Relaxed surfaces of HfNi3 (P63/mmc)

Miller indices refer to the conventional cell with roughly a = 5.2 Å, c = 4.2 Å. A slab's termination, or an adsorbate's site, needn't be the most stable one. Unless it was free, the lattice is the bulk crystal's, which may come from another functional.

A (0001) slab (6 Hf and 18 Ni atoms), relaxed in r2SCAN:
24
Lattice="5.2337 0 0 -2.6169 4.5325 0 0 0 25.6098" pbc="T T F"
Ni 1.323 0.764 7.561
Ni 3.911 0.764 7.561
Hf 0 3.022 7.568
Ni 2.617 3.005 7.561
Ni 0 1.426 9.62
Hf 2.617 1.511 9.645
Ni -1.382 3.82 9.62
Ni 1.382 3.82 9.62
Hf 0 3.022 11.733
Ni 1.225 0.707 11.752
Ni 4.009 0.707 11.752
Ni 2.617 3.118 11.752
Ni 0 1.414 13.858
Hf 2.617 1.511 13.877
Ni -1.392 3.825 13.858
Ni 1.392 3.825 13.858
Ni 1.235 0.713 15.99
Ni 3.999 0.713 15.99
Hf 0 3.022 15.965
Ni 2.617 3.107 15.99
Ni 0 1.527 18.049
Hf 2.617 1.511 18.042
Ni -1.294 3.769 18.049
Ni 1.294 3.769 18.049

A (10-10) slab (6 Hf and 18 Ni atoms), relaxed in r2SCAN:
24
Lattice="4.2439 0 0 0 5.2337 0 0 0 27.0867" pbc="T T F"
Hf 1.061 2.617 7.599
Ni 1.061 0 7.728
Ni 3.183 1.204 8.279
Ni 3.183 4.029 8.279
Ni 1.061 1.249 9.755
Ni 1.061 3.985 9.755
Ni 3.183 0 10.459
Hf 3.183 2.617 10.477
Hf 1.061 0 12.061
Ni 1.061 2.617 12.124
Ni 3.183 1.4 12.83
Ni 3.183 3.834 12.83
Ni 1.061 1.4 14.257
Ni 1.061 3.834 14.257
Hf 3.183 0 15.026
Ni 3.183 2.617 14.963
Ni 1.061 0 16.628
Hf 1.061 2.617 16.61
Ni 3.183 1.249 17.332
Ni 3.183 3.985 17.332
Ni 1.061 1.204 18.808
Ni 1.061 4.029 18.808
Ni 3.183 0 19.359
Hf 3.183 2.617 19.488

A (20-21) slab (12 Hf and 36 Ni atoms), relaxed in r2SCAN:
48
Lattice="5.2337 0 0 2.6169 9.6223 0 0 0 25.4958" pbc="T T F"
Hf 5.234 0.534 7.664
Ni 2.617 0.612 7.657
Ni 3.842 5.335 7.693
Ni 6.626 5.335 7.693
Ni 1.387 2.78 7.864
Ni 3.847 2.78 7.864
Hf 5.234 7.566 7.901
Ni 2.617 7.51 8.07
Ni 2.617 4.295 9.515
Hf 5.234 4.227 9.563
Ni 3.858 9.027 9.599
Ni 6.609 9.027 9.599
Hf 2.617 1.707 9.907
Ni 3.869 6.499 9.885
Ni 6.598 6.499 9.885
Ni 5.234 1.574 10.006
Ni 2.617 8.024 11.479
Ni 1.223 3.143 11.627
Ni 4.01 3.143 11.627
Hf 5.234 7.977 11.594
Ni 1.23 0.6 11.874
Ni 4.003 0.6 11.874
Hf 2.617 5.395 11.921
Ni 5.234 5.351 11.995
Ni 5.234 2.136 13.501
Hf 2.617 2.093 13.574
Ni 4.003 6.887 13.622
Ni 6.464 6.887 13.622
Ni 1.223 4.344 13.869
Ni 4.01 4.344 13.869
Hf 2.617 9.132 13.902
Ni 5.234 9.086 14.017
Ni 5.234 5.913 15.49
Ni 1.365 0.989 15.61
Ni 3.869 0.989 15.61
Hf 2.617 5.78 15.589
Hf 5.234 3.26 15.932
Ni 3.992 8.082 15.897
Ni 6.475 8.082 15.897
Ni 2.617 3.192 15.981
Ni 5.234 9.599 17.426
Ni 1.387 4.707 17.632
Ni 3.847 4.707 17.632
Hf 2.617 9.543 17.594
Ni 1.392 2.152 17.803
Ni 3.842 2.152 17.803
Ni 2.617 6.875 17.838
Hf 5.234 6.953 17.831

A (10-13) slab (16 Hf and 48 Ni atoms), relaxed in r2SCAN:
64
Lattice="5.2337 0 0 2.6169 14.2445 0 0 0 25.6346" pbc="T T F"
Ni 2.617 2.469 7.695
Hf 5.234 2.563 7.736
Ni 3.905 8.288 8.139
Ni 6.562 8.288 8.139
Ni 1.314 0.425 8.272
Ni 3.92 0.425 8.272
Ni 2.617 6.138 8.684
Hf 5.234 6.189 8.722
Ni 2.617 12.511 8.93
Hf 5.234 12.491 8.897
Ni 1.4 4.036 9.245
Ni 3.834 4.036 9.245
Ni 3.924 10.371 9.492
Ni 6.544 10.371 9.492
Ni 5.234 1.65 10.055
Hf 2.617 1.779 10.057
Ni 5.234 8.358 10.188
Hf 2.617 8.186 10.31
Ni 3.864 13.866 10.661
Ni 6.603 13.866 10.661
Ni 1.378 5.949 10.917
Ni 3.855 5.949 10.917
Ni 5.234 11.595 11.327
Hf 2.617 11.676 11.356
Hf 5.234 3.834 11.544
Ni 2.617 3.929 11.569
Ni 4.02 9.577 12.031
Ni 6.448 9.577 12.031
Ni 1.228 1.634 12.286
Ni 4.006 1.634 12.286
Hf 5.234 7.363 12.709
Ni 2.617 7.241 12.751
Hf 5.234 13.737 12.926
Ni 2.617 13.859 12.884
Ni 1.389 5.222 13.349
Ni 3.845 5.222 13.349
Ni 4.02 11.523 13.603
Ni 6.448 11.523 13.603
Ni 5.234 2.927 14.066
Hf 2.617 3.022 14.091
Hf 2.617 9.424 14.279
Ni 5.234 9.505 14.308
Ni 1.239 0.906 14.718
Ni 3.995 0.906 14.718
Ni 1.369 7.234 14.973
Ni 3.864 7.234 14.973
Hf 2.617 12.914 15.325
Ni 5.234 12.742 15.447
Hf 5.234 5.077 15.578
Ni 2.617 5.205 15.579
Ni 3.924 10.729 16.143
Ni 6.544 10.729 16.143
Ni 1.217 2.82 16.39
Ni 4.017 2.82 16.39
Ni 2.617 8.589 16.704
Hf 5.234 8.609 16.738
Hf 2.617 0.666 16.913
Ni 5.234 0.717 16.95
Ni 1.303 6.43 17.362
Ni 3.931 6.43 17.362
Ni 3.905 12.812 17.496
Ni 6.562 12.812 17.496
Hf 2.617 4.292 17.899
Ni 5.234 4.387 17.939
